Relaxed point defects in CuRhVO6 (P-421m)

Each is one defect in a periodic cell, named by the atoms that it adds and removes. Nearby atoms may have rearranged, and its site needn't be the most stable one. Unless it was free, the lattice is the bulk crystal's, which may come from another functional.

One O vacancy (Cu10O59Rh10V10, net moment 0.5 μB), relaxed in r2SCAN:
89
Lattice="8.9412 4.4706 0 4.4706 -8.9412 0 4.4706 0 -8.9537" pbc="T T T"
Cu 8.945 -6.712 -8.19
O 16.468 -3.668 -8.166
O 7.587 -3.549 -8.192
Cu 13.376 -2.262 -8.168
O 14.829 -0.842 -8.175
O 7.605 0.849 -8.162
O 12.042 0.886 -8.15
O 14.727 -5.377 -8.147
O 11.774 -3.884 -8.098
Cu 8.958 -2.238 -8.128
O 5.823 -0.878 -8.143
O 10.311 -0.891 -8.14
Cu 8.929 2.227 -8.13
Cu 13.41 2.231 -8.133
V 6.74 -4.47 -6.977
V 15.618 -4.468 -6.933
V 6.698 0.011 -6.945
V 11.192 -0.012 -6.933
O 9.901 -7.56 -6.74
O 12.449 -5.822 -6.651
O 8.106 -5.739 -6.75
O 5.399 -3.161 -6.678
O 14.313 -3.158 -6.701
O 8.019 -1.3 -6.656
O 12.504 -1.322 -6.695
O 12.48 3.146 -6.666
O 9.849 -3.182 -6.648
O 9.86 1.289 -6.649
V 11.315 -4.344 -6.539
O 7.566 -8.084 -5.31
O 10.297 -5.352 -5.274
O 5.908 -5.305 -5.308
O 7.599 -3.57 -5.275
O 5.824 -0.852 -5.285
O 10.33 -0.873 -5.272
O 7.555 0.864 -5.27
O 12.055 0.862 -5.277
O 10.283 3.58 -5.263
Rh 8.926 -6.722 -5.217
O 12.126 -3.54 -5.223
Rh 4.474 -2.238 -5.194
Rh 8.942 -2.215 -5.174
Rh 13.509 -2.15 -5.192
Rh 8.933 2.203 -5.168
Rh 6.744 -4.44 -3.785
Rh 2.235 -0.017 -3.774
Rh 6.695 0.004 -3.765
Rh 11.188 -0.004 -3.762
O 8.079 -5.839 -3.701
Rh 11.173 -4.472 -3.714
O 5.361 -3.092 -3.693
O 9.841 -3.079 -3.674
O 14.325 -3.078 -3.678
O 3.602 -1.381 -3.68
O 8.089 -1.316 -3.681
O 12.596 -1.33 -3.672
O 9.813 1.346 -3.663
O 5.313 1.36 -3.686
O 8.065 3.087 -3.655
O 7.692 -3.488 -2.357
O 5.813 -5.373 -2.312
O 10.233 -5.382 -2.26
O 3.163 -3.538 -2.288
O 5.791 -0.939 -2.274
O 10.29 -0.945 -2.27
O 3.172 0.905 -2.294
O 7.611 0.927 -2.276
O 10.244 3.563 -2.271
O 12.118 -3.529 -2.242
V 4.479 -6.704 -2.036
V 8.916 -6.717 -2.023
V 8.922 -2.266 -2.003
V 4.484 -2.249 -2.006
V 8.934 2.24 -2.011
O 5.391 -7.511 -0.767
O 7.987 -5.859 -0.817
O 3.685 -5.788 -0.767
Cu 6.638 -4.55 -0.812
Cu 11.143 -4.496 -0.79
O 5.346 -3.18 -0.809
O 9.777 -3.126 -0.753
O 3.622 -1.372 -0.8
O 8.059 -1.371 -0.765
Cu 2.235 0.003 -0.814
Cu 6.707 -0.004 -0.809
Cu 11.203 0.007 -0.829
O 5.331 1.366 -0.807
O 9.81 1.357 -0.807
O 8.061 3.099 -0.788
